Relaxed surfaces of Al7Cd3B12 (P31m)

Miller indices refer to the conventional cell with roughly a = 5.2 Å, c = 32.4 Å. A slab's termination, or an adsorbate's site, needn't be the most stable one. Unless it was free, the lattice is the bulk crystal's, which may come from another functional.

A (0001) slab (21 Al, 36 B and 9 Cd atoms), relaxed in r2SCAN with the first 54 atoms held:
66
Lattice="5.171 0 0 -2.5855 4.4783 0 0 0 43.543" pbc="T T F"
Al 0 0 12.519
Al 2.586 1.493 12.459
Al 0 2.986 12.459
B 1.722 0 14.021
B 3.451 0 14.042
B -0.861 1.492 14.021
B 0.86 1.49 14.042
B -1.725 2.988 14.042
B 1.724 2.987 14.021
Al 2.586 1.493 15.658
Al 0 2.986 15.658
B 1.721 0 17.249
B 3.45 0 17.236
B -0.86 1.49 17.249
B 0.86 1.49 17.236
B -1.725 2.988 17.236
B 1.725 2.988 17.249
Al 0 0 18.845
Al 2.586 1.493 18.843
Al 0 2.986 18.843
B 1.722 0 20.428
B 3.449 0 20.429
B -0.861 1.491 20.428
B 0.861 1.491 20.429
B -1.725 2.987 20.429
B 1.725 2.987 20.428
Al 2.586 1.493 22.038
Al 0 2.986 22.038
B 1.722 0 23.654
B 3.449 0 23.654
B -0.861 1.491 23.654
B 0.861 1.491 23.654
B -1.725 2.987 23.654
B 1.725 2.987 23.654
Al 0 0 25.237
Al 2.586 1.493 25.24
Al 0 2.986 25.24
B 1.72 0 26.844
B 3.45 0 26.836
B -0.86 1.49 26.844
B 0.861 1.49 26.836
B -1.725 2.988 26.836
B 1.725 2.988 26.844
Al 2.586 1.493 28.43
Al 0 2.986 28.43
B 1.72 0 30.039
B -0.86 1.49 30.039
B 1.725 2.988 30.039
B 3.449 0 30.062
B 0.861 1.491 30.062
B -1.725 2.987 30.062
Al 0 0 31.572
Al 2.586 1.493 31.631
Al 0 2.986 31.631
Cd 1.725 0 7.248
Cd -0.862 1.494 7.248
Cd 1.723 2.984 7.248
Cd 3.454 0 10.032
Cd 0.858 1.487 10.032
Cd -1.727 2.991 10.032
Al 1.7 0 33.819
Al -0.85 1.473 33.819
Al 1.735 3.006 33.819
Cd 3.442 0 36.308
Cd 0.864 1.497 36.308
Cd -1.721 2.981 36.308

A (10-11) slab (63 Al, 108 B and 27 Cd atoms), relaxed in r2SCAN with the first 72 atoms held:
198
Lattice="5.171 0 0 2.5855 32.4052 0 0 0 27.6959" pbc="T T F"
Al 4.317 10.632 11.635
Al 5.171 21.465 11.625
B 1.722 0.354 11.694
B 3.449 0.354 11.694
B 3.446 23.033 11.841
B 6.895 23.013 11.84
Al 5.171 1.922 11.913
Cd 6.035 13.138 11.967
B 1.72 3.513 12.135
B 3.45 3.506 12.134
Al 5.171 24.633 12.067
B 3.446 26.197 12.283
B 6.896 26.21 12.285
Cd 4.308 16.041 12.374
Al 5.171 27.788 12.507
B 1.72 6.678 12.576
B 3.449 6.701 12.58
B 3.446 29.359 12.725
B 6.896 29.358 12.725
Al 5.171 8.196 12.788
Cd 6.029 18.835 12.772
Al 5.171 30.953 12.949
Al 1.707 10.428 13.1
Al 2.586 21.259 13.104
B 0.861 0.148 13.171
B 4.31 0.148 13.171
B 4.31 22.806 13.321
B 6.031 22.826 13.325
Al 2.586 1.718 13.392
Cd 3.444 12.931 13.449
Al 2.586 24.427 13.546
B 0.861 3.3 13.61
B 4.311 3.307 13.61
Al 2.586 4.878 13.832
B 4.311 26.003 13.768
B 6.031 25.99 13.767
Cd 1.725 15.834 13.854
Al 2.586 27.581 13.986
B 0.861 6.494 14.056
B 4.311 6.472 14.052
Cd 3.454 18.629 14.244
B 4.31 29.151 14.207
B 6.032 29.152 14.207
Al 2.586 8.048 14.275
Al 2.586 30.746 14.428
Al 4.317 10.224 14.564
Al 5.171 21.112 14.59
B 4.31 32.346 14.652
B 6.032 32.346 14.653
B 3.451 22.62 14.801
B 6.893 22.6 14.798
Al 5.171 1.512 14.87
Cd 6.035 12.724 14.93
B 1.725 3.1 15.094
B 3.446 3.093 15.093
B 3.45 25.784 15.242
B 6.892 25.797 15.244
Al 5.171 4.672 15.311
Cd 4.308 15.628 15.334
B 1.725 6.265 15.536
B 3.446 6.288 15.538
Al 5.171 27.378 15.465
Cd 6.029 18.424 15.716
B 3.449 28.946 15.684
B 6.893 28.945 15.683
Al 5.171 7.842 15.753
Al 1.732 10.014 16.071
Al 2.586 20.846 16.061
B 3.449 32.14 16.129
B 6.893 32.14 16.129
B 4.31 22.394 16.275
B 6.031 22.414 16.277
Al 2.596 22.872 6.753
Al 2.588 2.514 7.303
B 0.78 1.018 7.373
B 4.388 1.015 7.372
Cd 2.744 20.293 7.389
B 5.989 23.841 7.445
B 4.348 23.868 7.449
Al 2.589 25.518 7.562
B 0.789 3.905 7.747
B 4.39 3.918 7.754
B 4.355 26.909 7.901
B 5.995 26.907 7.901
Al 2.584 28.507 7.913
Al 2.621 8.643 8.075
B 0.819 7.541 8.243
B 4.42 7.524 8.259
Cd 2.772 14.857 8.295
B 4.357 29.976 8.326
B 5.988 29.981 8.328
Al 2.585 31.494 8.347
Cd 5.348 19.244 8.435
Cd 5.291 16.19 8.494
Cd 2.768 17.718 8.512
Al 5.159 22.018 8.509
Cd 5.696 13.167 8.571
B 1.74 0.72 8.717
B 3.431 0.722 8.717
Al 4.086 10.923 8.885
B 3.435 23.532 8.889
B 6.903 23.523 8.886
Al 5.169 2.294 9.03
B 1.735 3.946 9.144
B 3.44 3.937 9.14
Al 5.183 5.528 9.13
Al 5.172 25.12 9.131
B 3.436 26.672 9.355
B 6.911 26.67 9.354
Al 5.175 28.248 9.515
B 1.762 7.085 9.609
B 3.451 7.107 9.613
B 3.432 29.832 9.779
B 6.913 29.831 9.778
Al 5.218 8.673 9.958
Al 5.174 31.375 9.987
Al 2.595 21.784 10.1
B 0.855 0.545 10.229
B 4.316 0.545 10.232
Al 1.679 10.855 10.18
Al 2.584 2.143 10.407
B 4.316 23.224 10.363
B 6.024 23.205 10.357
Cd 3.404 13.27 10.551
B 0.857 3.726 10.662
B 4.317 3.736 10.662
B 4.317 26.435 10.825
B 6.028 26.429 10.825
Al 2.594 5.276 10.852
Cd 1.756 16.576 11.009
Al 2.587 28.015 11.029
B 0.864 6.888 11.102
B 4.33 6.871 11.099
Cd 3.427 19.177 11.057
Al 2.596 8.454 11.322
B 4.315 29.573 11.255
B 6.028 29.575 11.256
Al 2.588 1.289 16.349
Cd 3.308 12.962 16.484
Al 2.584 23.992 16.538
B 0.857 2.873 16.554
B 4.321 2.877 16.555
B 4.319 25.557 16.71
B 6.025 25.553 16.707
Cd 1.733 15.738 16.885
B 0.882 6.076 17.006
B 4.341 6.077 17.008
Al 2.587 27.144 16.974
B 4.315 28.747 17.149
B 6.023 28.748 17.148
Al 4.184 10.081 17.196
Cd 3.498 18.171 17.229
Al 2.613 7.631 17.32
Al 5.151 20.575 17.351
Al 2.583 30.328 17.394
B 4.326 31.889 17.607
B 6.014 31.887 17.607
B 3.43 22.091 17.776
B 6.898 22.088 17.76
Al 5.172 1.065 17.87
B 1.745 2.658 18.029
B 3.436 2.654 18.028
Cd 5.684 13.068 18.186
Al 5.18 23.72 18.208
B 3.439 25.318 18.219
B 6.908 25.325 18.222
Al 5.198 4.215 18.257
Al 5.173 26.974 18.351
B 1.79 5.795 18.475
B 3.474 5.791 18.475
B 3.427 28.557 18.655
B 6.91 28.556 18.658
Al 5.217 7.301 18.771
Al 1.096 9.785 18.787
Al 5.169 30.186 19.014
B 5.969 21.652 19.141
B 3.397 31.734 19.055
B 6.94 31.732 19.055
B 4.369 21.681 19.152
Cd 5.086 16.148 19.325
Cd 3.058 11.887 19.378
Al 2.586 0.812 19.459
B 0.825 2.426 19.472
B 4.362 2.443 19.476
Cd 2.616 14.711 19.626
B 4.391 25.325 19.609
B 5.957 25.325 19.608
Al 3.58 9.197 19.749
Al 2.599 3.898 19.767
Al 2.58 20.83 19.781
B 4.413 5.528 19.93
Cd 2.447 17.715 19.895
Cd 5.08 19.177 19.928
B 0.875 5.585 19.951
Al 2.584 26.749 20.042
B 4.388 28.26 20
B 5.947 28.267 19.997
Al 2.682 6.721 20.436

A (10-11) slab (105 Al, 180 B and 45 Cd atoms), relaxed in r2SCAN with the first 72 atoms held:
330
Lattice="5.171 0 0 2.5855 32.4052 0 0 0 36.5665" pbc="T T F"
Al 1.732 10.014 16.071
Al 2.586 20.846 16.061
B 3.449 32.14 16.129
B 6.893 32.14 16.129
Al 2.586 1.303 16.348
B 4.31 22.394 16.275
B 6.031 22.414 16.277
Cd 3.449 12.519 16.403
Al 2.586 24.014 16.503
B 0.864 2.887 16.569
B 4.306 2.894 16.57
B 4.311 25.591 16.72
B 6.031 25.578 16.718
Cd 1.723 15.422 16.809
Al 2.586 27.169 16.943
B 0.864 6.082 17.015
B 4.306 6.059 17.012
Al 2.586 7.578 17.224
Cd 3.444 18.216 17.207
B 4.31 28.739 17.16
B 6.032 28.74 17.16
Al 2.586 30.334 17.384
Al 4.293 9.809 17.535
Al 5.171 20.64 17.539
B 4.31 31.934 17.606
B 6.032 31.934 17.606
Al 5.171 1.099 17.827
B 3.446 22.207 17.761
B 6.895 22.187 17.756
Cd 6.029 12.312 17.884
B 1.725 2.688 18.046
B 3.446 2.681 18.045
Al 5.171 23.808 17.981
B 3.446 25.371 18.202
B 6.896 25.384 18.203
Al 5.171 4.259 18.268
Cd 4.311 15.215 18.289
Al 5.171 26.962 18.421
B 1.725 5.853 18.487
B 3.446 5.876 18.492
B 3.446 28.534 18.642
B 6.896 28.533 18.642
Al 5.171 7.429 18.71
Cd 6.04 18.01 18.679
Al 5.171 30.128 18.863
Al 1.732 9.605 18.999
Al 2.586 20.493 19.026
B 3.446 31.728 19.088
B 6.896 31.727 19.088
B 4.308 21.981 19.233
B 6.036 22.001 19.236
Al 2.586 0.893 19.305
Cd 3.449 12.106 19.366
B 0.861 2.474 19.528
B 4.311 2.481 19.53
Al 2.586 4.053 19.746
B 4.306 25.178 19.679
B 6.036 25.165 19.678
Cd 1.723 15.009 19.769
Al 2.586 26.759 19.9
B 4.311 5.646 19.971
B 0.861 5.669 19.973
B 4.307 28.327 20.119
B 6.035 28.327 20.119
Al 2.586 7.223 20.188
Cd 3.444 17.805 20.152
Al 4.317 9.395 20.506
Al 5.171 20.227 20.496
B 4.307 31.521 20.565
B 6.035 31.521 20.565
B 3.446 21.796 20.712
B 6.895 21.775 20.711
Al 2.583 22.836 6.767
Al 2.597 2.506 7.303
B 0.783 1.01 7.38
B 4.389 1.007 7.378
B 5.974 23.832 7.415
B 4.34 23.86 7.419
Cd 2.724 20.278 7.495
Al 2.585 25.508 7.586
B 0.804 3.895 7.743
B 4.404 3.913 7.751
B 4.352 26.912 7.91
B 5.99 26.906 7.911
Al 2.583 28.509 7.932
Al 2.662 8.571 8.036
Cd 5.324 19.126 8.215
B 0.84 7.526 8.262
B 4.446 7.481 8.258
Cd 2.716 17.579 8.298
B 4.362 29.98 8.343
B 5.987 29.983 8.345
Cd 2.675 14.706 8.381
Cd 5.227 16.075 8.355
Al 2.587 31.512 8.385
Al 5.145 21.993 8.467
B 1.742 0.725 8.728
B 3.433 0.726 8.727
Cd 5.479 13.114 8.774
B 3.423 23.579 8.865
B 6.893 23.568 8.862
Al 5.175 2.293 9.034
B 1.75 3.944 9.139
B 3.453 3.939 9.138
Al 5.215 5.516 9.139
Al 5.164 25.124 9.118
Al 3.813 10.839 9.22
B 3.432 26.686 9.365
B 6.909 26.683 9.363
Al 5.175 28.252 9.528
B 1.785 7.092 9.622
B 3.472 7.09 9.626
B 3.433 29.845 9.793
B 6.915 29.844 9.792
Al 5.199 8.659 9.974
Al 2.579 21.837 10.042
Al 5.176 31.387 10.002
B 0.858 0.553 10.24
B 4.316 0.554 10.241
B 6.014 23.232 10.329
B 4.302 23.253 10.334
Al 2.591 2.151 10.41
Al 1.324 10.94 10.493
B 0.868 3.743 10.659
B 4.327 3.746 10.66
Cd 3.151 13.149 10.724
Al 2.606 5.287 10.846
Cd 3.339 19.218 10.811
B 6.026 26.441 10.835
B 4.315 26.452 10.835
Cd 1.691 16.603 10.882
Al 2.586 28.032 11.039
B 0.885 6.894 11.118
B 4.349 6.88 11.113
Al 2.591 8.49 11.305
B 4.318 29.589 11.269
B 6.028 29.591 11.269
Al 5.135 21.484 11.55
B 1.723 0.365 11.707
B 3.451 0.367 11.706
B 3.432 23.044 11.811
B 6.886 23.029 11.815
Al 5.178 1.944 11.911
Al 4.125 10.678 12.001
Cd 5.806 13.896 11.979
B 1.727 3.529 12.133
B 3.46 3.521 12.131
Al 5.165 24.646 12.064
Cd 4.278 16.496 12.213
B 3.442 26.212 12.296
B 6.899 26.222 12.297
Cd 5.939 19.005 12.469
Al 5.172 27.799 12.515
B 1.748 6.679 12.582
B 3.466 6.694 12.585
B 3.445 29.376 12.738
B 6.899 29.376 12.738
Al 5.178 8.168 12.828
Al 5.171 30.975 12.963
Al 2.555 21.264 13.054
B 0.861 0.159 13.179
B 4.313 0.159 13.179
Al 1.575 10.437 13.213
B 4.303 22.802 13.3
B 6.021 22.822 13.299
Al 2.588 1.728 13.396
Al 2.58 24.428 13.54
B 0.866 3.307 13.612
B 4.317 3.311 13.613
Cd 3.317 13.437 13.576
Al 2.596 4.875 13.83
B 4.314 25.999 13.774
B 6.028 25.993 13.775
Cd 1.761 16.152 13.884
Al 2.586 27.585 13.989
B 0.873 6.471 14.061
B 4.325 6.46 14.057
Cd 3.4 18.752 14.14
B 4.312 29.162 14.215
B 6.03 29.163 14.215
Al 2.583 8.04 14.281
Al 2.586 30.762 14.439
Al 5.156 21.117 14.575
Al 4.254 10.234 14.68
B 4.311 32.351 14.657
B 6.032 32.354 14.658
Cd 5.96 12.74 14.848
B 3.445 22.616 14.787
B 6.889 22.59 14.786
Al 5.173 1.516 14.869
B 1.729 3.103 15.095
B 3.448 3.095 15.093
B 3.449 25.783 15.247
B 6.894 25.792 15.246
Al 5.176 4.666 15.316
Cd 4.348 15.804 15.341
B 1.735 6.261 15.54
B 3.452 6.278 15.54
Al 5.172 27.377 15.466
Cd 6.002 18.489 15.645
B 3.449 28.946 15.686
B 6.893 28.948 15.687
Al 5.167 7.832 15.765
Al 5.173 0.686 20.781
Cd 5.949 11.928 20.931
Al 5.17 23.391 20.937
B 1.726 2.278 21.001
B 3.45 2.273 21.003
B 3.445 24.95 21.153
B 6.898 24.96 21.156
Cd 4.306 14.72 21.258
Al 5.171 26.542 21.382
B 1.728 5.463 21.455
B 3.451 5.467 21.45
Al 5.162 6.961 21.647
B 3.446 28.114 21.592
B 6.894 28.113 21.592
Cd 6.025 17.568 21.686
Al 5.171 29.713 21.812
Al 1.661 9.246 21.866
Al 2.577 20.002 21.959
B 3.444 31.31 22.038
B 6.899 31.31 22.039
B 4.308 21.558 22.196
B 6.029 21.582 22.201
Al 2.588 0.483 22.26
Al 2.585 23.167 22.427
B 0.863 2.072 22.475
B 4.32 2.074 22.475
Cd 3.271 11.817 22.45
B 4.311 24.745 22.637
B 6.033 24.733 22.636
Al 2.595 3.661 22.707
Cd 1.714 14.634 22.754
B 0.87 5.28 22.934
B 4.32 5.268 22.934
Al 2.586 26.32 22.859
Cd 3.457 17.336 23.103
B 4.309 27.893 23.071
B 6.031 27.895 23.071
Al 2.562 6.867 23.165
Al 4.197 9.107 23.21
Al 2.585 29.493 23.294
Al 5.164 19.85 23.419
B 4.313 31.098 23.516
B 6.03 31.095 23.516
Al 5.177 0.27 23.733
B 1.717 21.322 23.677
B 3.445 21.34 23.682
B 1.738 1.862 23.954
B 3.452 1.86 23.954
Cd 5.753 11.802 24.135
B 3.452 24.493 24.114
B 6.893 24.506 24.117
Al 5.184 3.452 24.177
Al 5.171 26.09 24.347
B 1.75 5.084 24.417
B 3.459 5.094 24.414
Cd 4.282 14.521 24.375
B 3.448 27.677 24.541
B 6.891 27.674 24.542
Al 5.16 6.675 24.63
Al 1.403 9.035 24.666
Cd 6.076 17.125 24.753
Al 2.574 19.538 24.918
B 3.442 30.88 24.987
B 6.902 30.879 24.988
Al 2.592 0.037 25.212
B 4.307 21.108 25.162
B 6.02 21.13 25.166
B 0.867 1.628 25.415
B 4.329 1.627 25.414
Al 2.583 22.702 25.428
Cd 3.122 11.814 25.548
B 4.317 24.271 25.585
B 6.027 24.265 25.581
Cd 1.668 14.448 25.842
Al 2.587 25.866 25.842
B 0.886 4.859 25.875
B 4.346 4.86 25.878
Al 3.848 8.965 25.857
B 4.314 27.471 26.007
B 6.024 27.476 26.007
Al 2.589 6.401 26.163
Cd 3.516 16.935 26.155
Al 5.135 19.314 26.245
Al 2.586 29.059 26.25
B 4.328 30.623 26.463
B 6.016 30.619 26.464
B 1.721 20.801 26.64
B 3.418 20.809 26.658
Al 2.596 32.216 26.729
B 1.755 1.402 26.888
B 3.446 1.395 26.889
Al 5.199 2.966 27.114
Al 5.175 22.454 27.097
B 3.439 24.044 27.096
B 6.907 24.05 27.101
Al 5.176 25.705 27.215
B 1.784 4.544 27.339
B 3.47 4.539 27.333
Al 0.871 8.542 27.321
B 3.428 27.287 27.514
B 6.91 27.288 27.516
Al 5.201 6.042 27.664
Cd 5.254 11.889 27.708
Al 5.168 28.915 27.851
B 3.398 30.472 27.908
B 6.945 30.477 27.908
B 4.36 20.435 28.042
B 5.958 20.397 28.031
B 0.835 1.177 28.334
B 4.374 1.188 28.334
Cd 2.619 10.552 28.317
Al 5.176 31.968 28.315
Al 3.392 7.937 28.412
Cd 5.097 14.934 28.39
Cd 2.616 13.449 28.489
B 4.389 24.074 28.49
B 5.957 24.067 28.487
Al 2.61 2.649 28.625
Al 2.572 19.598 28.684
B 0.867 4.327 28.81
B 4.4 4.265 28.796
Cd 2.441 16.494 28.813
Cd 5.07 17.959 28.856
Al 2.583 25.492 28.917
B 4.387 26.996 28.86
B 5.948 27.009 28.858
Al 2.674 5.47 29.29

A (0001) slab (21 Al, 36 B and 9 Cd atoms), relaxed in r2SCAN with the first 48 atoms held:
66
Lattice="5.171 0 0 -2.5855 4.4783 0 0 0 43.6521" pbc="T T F"
Al 2.586 1.493 12.835
Al 0 2.986 12.835
B 1.721 0 14.427
B 3.45 0 14.414
B -0.86 1.49 14.427
B 0.86 1.49 14.414
B -1.725 2.988 14.414
B 1.725 2.988 14.427
Al 0 0 16.023
Al 2.586 1.493 16.02
Al 0 2.986 16.02
B 1.722 0 17.606
B 3.449 0 17.607
B -0.861 1.491 17.606
B 0.861 1.491 17.607
B -1.725 2.987 17.607
B 1.725 2.987 17.606
Al 2.586 1.493 19.216
Al 0 2.986 19.216
B 1.722 0 20.832
B 3.449 0 20.832
B -0.861 1.491 20.832
B 0.861 1.491 20.832
B -1.725 2.987 20.832
B 1.725 2.987 20.832
Al 0 0 22.415
Al 2.586 1.493 22.418
Al 0 2.986 22.418
B 1.72 0 24.022
B 3.45 0 24.014
B -0.86 1.49 24.022
B 0.861 1.49 24.014
B -1.725 2.988 24.014
B 1.725 2.988 24.022
Al 2.586 1.493 25.608
Al 0 2.986 25.608
B 1.72 0 27.217
B 3.449 0 27.24
B -0.86 1.49 27.217
B 0.861 1.491 27.24
B -1.725 2.987 27.24
B 1.725 2.988 27.217
Al 0 0 28.75
Al 2.586 1.493 28.809
Al 0 2.986 28.809
Al 1.707 0 31.004
Al -0.854 1.479 31.004
Al 1.732 3 31.004
Cd 3.453 0 7.13
Cd 0.859 1.488 7.13
Cd -1.727 2.991 7.13
Al 2.586 1.493 9.638
Al 0 2.986 9.638
Al 0 0 9.7
B 1.722 0 11.216
B 3.45 0 11.224
B -0.861 1.492 11.216
B 0.86 1.49 11.224
B -1.725 2.988 11.224
B 1.724 2.987 11.216
Cd 3.443 0 33.439
Cd 0.864 1.497 33.439
Cd -1.721 2.982 33.439
Cd 1.723 0 36.213
Cd -0.862 1.493 36.213
Cd 1.724 2.986 36.213

A (10-13) slab (63 Al, 108 B and 27 Cd atoms), relaxed in r2SCAN with the first 90 atoms held:
198
Lattice="5.171 0 0 2.5855 34.7927 0 0 0 28.4734" pbc="T T F"
B 4.31 30.512 11.511
B 6.032 30.512 11.511
B 3.446 26.959 11.646
B 6.896 26.958 11.646
Al 5.171 4.229 11.839
Cd 6.029 15.619 11.759
B 6.036 23.438 11.789
B 4.306 23.45 11.794
B 1.724 19.897 11.923
B 3.446 19.916 11.93
Cd 1.725 12.442 12.04
Al 2.586 31.974 12.125
Cd 0.864 9.161 12.288
Al 5.171 28.444 12.266
Al 2.586 24.923 12.41
B 0.864 2.206 12.61
B 4.306 2.185 12.602
Al 5.171 21.406 12.556
Al 1.732 6.249 12.7
Al 2.586 17.879 12.698
B 6.032 33.448 12.74
B 4.311 33.455 12.742
B 3.446 29.934 12.891
B 6.896 29.934 12.891
B 4.307 26.383 13.021
B 6.035 26.384 13.022
Cd 3.454 15.045 13.13
Al 2.586 3.599 13.193
B 1.725 22.875 13.168
B 3.446 22.863 13.163
B 4.31 19.319 13.302
B 6.031 19.338 13.312
Al 5.171 0.124 13.357
Cd 4.308 11.865 13.419
Al 5.171 31.397 13.502
Cd 3.449 8.587 13.66
Al 5.171 24.344 13.786
Al 2.586 20.829 13.933
B 1.725 1.61 13.976
B 3.446 1.63 13.986
Al 4.293 5.678 14.064
Al 5.171 17.358 14.098
B 3.446 32.869 14.121
B 6.896 32.876 14.124
B 4.307 29.358 14.267
B 6.035 29.358 14.267
B 3.446 25.808 14.397
B 6.896 25.807 14.397
Cd 6.029 14.471 14.502
B 4.311 22.297 14.55
B 6.031 22.284 14.545
Al 5.171 3.076 14.593
B 1.722 18.743 14.678
B 3.451 18.762 14.686
Al 5.171 34.34 14.734
Cd 1.723 11.29 14.793
Al 2.586 30.819 14.878
Cd 0.858 8.009 15.039
Al 5.171 27.292 15.02
Al 2.586 23.767 15.163
B 4.311 1.031 15.358
B 0.861 1.052 15.366
Al 1.732 5.107 15.427
Al 2.586 16.726 15.452
B 4.306 32.301 15.498
B 6.035 32.294 15.496
B 3.446 28.783 15.642
B 6.896 28.782 15.642
B 4.31 25.229 15.777
B 6.032 25.23 15.777
Cd 3.444 13.89 15.89
B 1.721 21.721 15.925
B 3.45 21.709 15.919
Al 2.586 2.5 15.97
B 4.31 18.167 16.054
B 6.031 18.187 16.061
Cd 4.311 10.713 16.171
Al 5.171 30.245 16.256
Cd 3.449 7.431 16.419
Al 2.586 26.715 16.397
Al 5.171 23.193 16.541
B 1.72 0.456 16.732
B 3.449 0.477 16.741
Al 2.586 19.677 16.687
Al 4.317 4.519 16.831
Al 5.171 16.149 16.829
B 3.446 31.718 16.871
B 6.896 31.725 16.873
B 4.31 28.205 17.022
B 6.032 28.205 17.022
Cd 3.481 18.153 6.921
Al 2.643 20.859 6.992
Cd 3.951 15.375 7.788
B 6.013 21.736 7.835
B 4.371 21.786 7.864
Al 5.17 4.737 8.216
Cd 6.199 17.224 8.155
Al 2.596 23.32 8.41
B 1.808 3.743 8.482
B 3.374 3.68 8.48
Al 5.175 19.773 8.498
B 0.769 0.289 8.705
B 4.392 0.279 8.716
Al 4.052 7.118 8.932
Cd 5.56 9.561 8.925
Al 2.56 1.597 8.957
Cd 1.437 14.456 9
Cd 2.13 11.743 9.089
B 4.359 24.633 9.084
B 5.994 24.632 9.084
B 1.752 21.111 9.187
B 3.448 21.121 9.192
Al 2.583 26.185 9.532
Al 2.582 33.108 9.496
B 0.853 3.245 9.827
B 4.349 3.232 9.805
Al 5.181 22.601 9.815
Al 2.599 19.132 9.928
Al 1.452 7.047 9.98
B 4.331 34.538 9.992
B 5.995 34.538 9.981
B 3.398 31.168 10.205
B 6.945 31.169 10.21
Al 2.649 4.698 10.346
B 4.35 27.552 10.297
B 5.995 27.557 10.299
Cd 3.363 16.403 10.428
B 3.434 24.038 10.428
B 6.912 24.035 10.426
Cd 3.143 9.44 10.517
Cd 4.312 13.25 10.475
B 6.032 20.466 10.544
Al 5.17 32.418 10.488
Al 5.176 1.23 10.63
B 4.323 20.466 10.551
Al 2.585 28.992 10.643
Al 5.175 25.547 10.978
B 1.743 2.725 11.214
B 3.442 2.735 11.226
Al 5.174 18.428 11.316
B 3.435 34.034 11.4
B 6.898 34.046 11.402
Al 4.299 6.8 11.565
B 3.449 24.66 17.143
B 6.892 24.66 17.145
Al 5.18 1.859 17.293
B 6.027 21.15 17.297
B 4.313 21.155 17.302
B 1.743 17.594 17.444
B 3.426 17.603 17.448
Al 5.168 33.19 17.519
Al 2.585 29.664 17.569
Cd 1.794 10.265 17.918
Cd 1.039 6.776 18.014
Al 2.587 22.622 17.953
B 6.904 34.634 18.086
B 3.421 34.673 18.093
Al 1.776 3.937 18.2
Al 5.164 19.107 18.296
B 4.324 31.17 18.265
B 6.018 31.16 18.261
Cd 1.88 13.389 18.394
B 3.439 27.607 18.359
B 6.903 27.607 18.36
B 4.314 24.145 18.523
B 6.026 24.147 18.522
Al 2.615 1.323 18.732
Cd 4.504 12.082 18.736
B 4.382 16.985 18.726
B 5.945 16.981 18.715
B 1.734 20.588 18.721
B 3.433 20.584 18.717
Cd 4.392 8.953 18.833
Al 2.583 16.029 19.042
Al 2.584 25.609 19.118
Al 2.58 32.592 19.056
Al 5.17 29.191 19.229
Cd 3.618 5.972 19.302
Al 5.173 22.179 19.26
Al 4.437 3.251 19.465
B 3.398 30.455 19.526
B 6.944 30.453 19.525
B 5.979 34.128 19.47
B 4.336 34.175 19.495
B 4.336 27.092 19.781
B 6.003 27.093 19.785
B 3.43 23.611 19.943
B 6.909 23.609 19.944
Al 5.117 0.475 20.148
B 4.383 20.296 20.084
B 5.954 20.29 20.08
Al 2.586 28.522 20.258
Al 5.166 25.143 20.681
Al 2.582 21.536 20.855
B 3.356 26.548 21.037
B 6.988 26.557 21.035
B 4.388 23.03 21.19
B 5.949 23.04 21.19
